Relaxed point defects in ZrP2Se6 (R3)

Each is one defect in a periodic cell, named by the atoms that it adds and removes. Nearby atoms may have rearranged, and its site needn't be the most stable one. Unless it was free, the lattice is the bulk crystal's, which may come from another functional.

Se in place of one P atom (P11Se37Zr6, charge -3), loosely relaxed in r2SCAN+rVV10:
54
Lattice="-3.242 -9.3588 6.7122 -9.726 1.8718 6.7122 -9.726 -1.8718 -6.7122" pbc="T T T"
Se -10.857 -3.605 -5.043
Se -5.284 -1.563 -1.875
Se -11.866 -5.755 -1.727
Se -8.885 -3.752 -1.556
Se -11.719 -1.569 -1.505
P -13.002 -7.502 -1.137
P -16.117 -1.9 -1.142
P -9.599 -1.761 -0.915
Zr -6.664 -0.141 0.142
Zr -9.933 -5.448 0.268
P -3.232 -1.787 1.041
P -12.971 -7.606 1.075
P -16.142 -1.928 1.073
Se -6.836 -2.489 1.205
Se -8.894 -1.287 1.33
Se -10.879 -7.692 1.589
Se -4.273 0.031 1.593
Se -13.954 -9.472 1.65
Se -14.185 -5.877 1.734
Se -17.099 -3.8 1.716
Se -4.065 -3.732 1.72
Se -17.354 -0.208 1.698
Se -17.424 -7.359 1.765
Se -10.966 -3.86 1.751
Se -14.084 -1.794 1.776
Se -11.057 0.343 1.826
Se -7.801 -5.705 1.879
Se -11.656 -9.531 4.81
Se -18.426 -5.279 4.934
Se -12.09 -1.922 4.948
Se -8.497 0.139 4.922
Se -18.162 -9.562 4.967
Se -15.442 -7.442 5.003
Se -11.847 -5.476 4.989
Se -5.385 -5.488 4.964
Se -8.564 -3.94 5.006
Se -15.09 -3.84 4.987
Se -5.556 -1.982 4.994
Se -8.81 -7.594 5.083
P -12.982 0.005 5.536
P -9.745 -5.703 5.61
P -16.383 -5.54 5.577
Zr -13.034 -3.76 6.682
Zr -6.497 -3.81 6.734
Zr -9.665 1.829 6.658
Zr -16.12 -9.257 6.952
P -9.786 -5.651 7.813
P -16.414 -5.534 7.798
Se -17.492 -7.341 8.335
Se -10.788 -7.496 8.447
Se -14.28 -5.386 8.407
Se -10.961 -3.902 8.413
Se -12.117 -5.671 11.617
Se -14.941 -7.66 11.668

Se in place of one P atom (P11Se37Zr6, charge +2, atomic moments summing to 0.6 μB), relaxed in r2SCAN+rVV10:
54
Lattice="-3.242 -9.3588 6.7122 -9.726 1.8718 6.7122 -9.726 -1.8718 -6.7122" pbc="T T T"
Se -10.862 -3.576 -4.97
Se -5.335 -1.671 -1.754
Se -11.757 -5.756 -1.71
Se -8.691 -3.738 -1.605
Se -11.863 -1.854 -1.62
P -9.75 -1.901 -1.322
P -12.966 -7.487 -1.118
P -16.175 -1.882 -1.126
Zr -16.216 -5.629 0.031
Zr -9.726 -5.659 0.065
Zr -6.464 -0.009 0.053
P -12.993 -7.493 1.105
P -16.203 -1.871 1.09
P -3.224 -1.882 1.099
Se -13.886 -9.391 1.747
Se -17.377 -7.365 1.728
Se -10.839 -3.868 1.684
Se -17.128 -3.752 1.727
Se -4.121 -3.765 1.748
Se -14.106 -1.713 1.742
Se -17.379 -0.135 1.733
Se -10.9 -7.364 1.775
Se -14.165 -5.767 1.763
Se -7.66 -5.746 1.754
Se -7.419 -1.773 1.781
Se -4.431 -0.175 1.782
Se -10.934 0.059 1.752
Se -9.726 -1.889 2.389
Se -18.181 -9.545 4.938
Se -8.908 -7.565 4.942
Se -11.828 -5.382 4.917
Se -5.322 -5.412 4.947
Se -15.008 -3.881 4.949
Se -8.533 0.23 4.941
Se -15.312 -7.513 4.984
Se -18.304 -5.398 4.955
Se -8.503 -3.937 4.957
Se -12.096 -1.889 4.981
Se -5.58 -1.938 4.989
Se -11.935 -9.422 5.149
P -16.205 -5.6 5.585
P -9.746 -5.635 5.574
P -12.974 0.028 5.591
Zr -22.678 -9.352 6.707
Zr -12.972 -3.74 6.722
Zr -16.219 -9.328 6.772
P -16.193 -5.599 7.799
P -9.741 -5.621 7.792
Se -10.651 -7.513 8.443
Se -14.104 -5.469 8.442
Se -10.91 -3.882 8.437
Se -17.139 -7.466 8.455
Se -15.008 -7.604 11.69
Se -12.066 -5.64 11.675

Se in place of one P atom (P11Se37Zr6, charge -2, atomic moments summing to 0.7 μB), loosely relaxed in r2SCAN+rVV10:
54
Lattice="-3.242 -9.3588 6.7122 -9.726 1.8718 6.7122 -9.726 -1.8718 -6.7122" pbc="T T T"
Se -5.333 -1.588 -1.835
Se -11.867 -5.754 -1.72
Se -8.839 -3.782 -1.593
Se -11.686 -1.593 -1.533
P -12.993 -7.508 -1.126
P -16.132 -1.931 -1.133
P -9.553 -1.784 -1.028
Zr -6.686 -0.125 0.139
Zr -9.924 -5.45 0.263
P -3.259 -1.737 1.031
P -12.952 -7.611 1.085
P -16.174 -1.933 1.078
Se -8.995 -1.252 1.212
Se -6.852 -2.4 1.431
Se -10.866 -7.664 1.622
Se -4.273 0.097 1.558
Se -13.934 -9.482 1.656
Se -14.179 -5.894 1.75
Se -10.933 -3.854 1.749
Se -17.111 -3.807 1.728
Se -4.184 -3.655 1.686
Se -1.163 -1.744 1.665
Se -17.378 -0.206 1.685
Se -17.451 -7.351 1.784
Se -14.102 -1.777 1.759
Se -11.042 0.242 1.833
Se -7.786 -5.734 1.872
Se -11.621 -9.533 4.736
Se -12.109 -1.899 4.938
Se -8.499 0.132 4.907
Se -18.166 -9.578 4.973
Se -15.43 -7.47 5.008
Se -5.378 -5.5 4.983
Se -11.849 -5.443 4.976
Se -18.43 -5.337 4.979
Se -15.095 -3.874 4.977
Se -8.552 -3.929 5.003
Se -5.53 -1.992 5.021
Se -8.825 -7.578 5.106
P -13.002 0.025 5.532
P -9.75 -5.673 5.61
P -16.38 -5.572 5.592
Zr -9.683 1.821 6.646
Zr -6.494 -3.823 6.749
Zr -13.04 -3.732 6.657
Zr -16.169 -9.298 6.871
P -9.806 -5.622 7.814
P -16.341 -5.535 7.812
Se -10.811 -7.475 8.43
Se -14.226 -5.377 8.419
Se -10.978 -3.865 8.407
Se -17.27 -7.416 8.464
Se -14.963 -7.647 11.638
Se -12.1 -5.673 11.631
